Relaxed crystal structures

PdAg2S (Cmcm), relaxed in r2SCAN+rVV10:
{"group": "Cmcm", "cell": {"a": 8.019, "b": 5.812, "c": 5.838}, "sites": [["Pd", "4a", 0, 0, 0], ["Ag", "8g", 0.1926, 0.3293, 0.25], ["S", "4c", 0, 0.6917, 0.25]]}

Na2PdP (Cmcm), relaxed in r2SCAN+rVV10:
{"group": "Cmcm", "cell": {"a": 8.551, "b": 6.802, "c": 5.445}, "sites": [["Na", "8g", 0.1762, 0.3511, 0.25], ["Pd", "4a", 0, 0, 0], ["P", "4c", 0, 0.7242, 0.25]]}

Na2PdP (Cmcm), relaxed in PBEsol:
{"group": "Cmcm", "cell": {"a": 8.673, "b": 6.753, "c": 5.464}, "sites": [["Na", "8g", 0.1773, 0.351, 0.25], ["Pd", "4a", 0, 0, 0], ["P", "4c", 0, 0.7253, 0.25]]}

Na2ZnGe (Cmcm), relaxed in r2SCAN+rVV10:
{"group": "Cmcm", "cell": {"a": 9.072, "b": 7.341, "c": 5.395}, "sites": [["Na", "8g", 0.1743, 0.3581, 0.25], ["Zn", "4a", 0, 0, 0], ["Ge", "4c", 0, 0.7296, 0.25]]}

Rb2PtSb (Cmcm), relaxed in r2SCAN+rVV10:
{"group": "Cmcm", "cell": {"a": 10.856, "b": 8.077, "c": 6.113}, "sites": [["Rb", "8g", 0.1717, 0.3333, 0.25], ["Pt", "4a", 0, 0, 0], ["Sb", "4c", 0, 0.7414, 0.25]]}

NaTl (Cmcm), relaxed in r2SCAN+rVV10:
{"group": "Cmcm", "cell": {"a": 9.528, "b": 7.923, "c": 6.035}, "sites": [["Na", "8g", 0.1882, 0.3277, 0.25], ["Tl", "4a", 0, 0, 0], ["Tl", "4c", 0, 0.6478, 0.25]]}

Pd3S (Cmcm), relaxed in r2SCAN+rVV10:
{"group": "Cmcm", "cell": {"a": 7.365, "b": 5.35, "c": 6.294}, "sites": [["Pd", "4a", 0, 0, 0], ["Pd", "8g", 0.1949, 0.3435, 0.25], ["S", "4c", 0, 0.6875, 0.25]]}
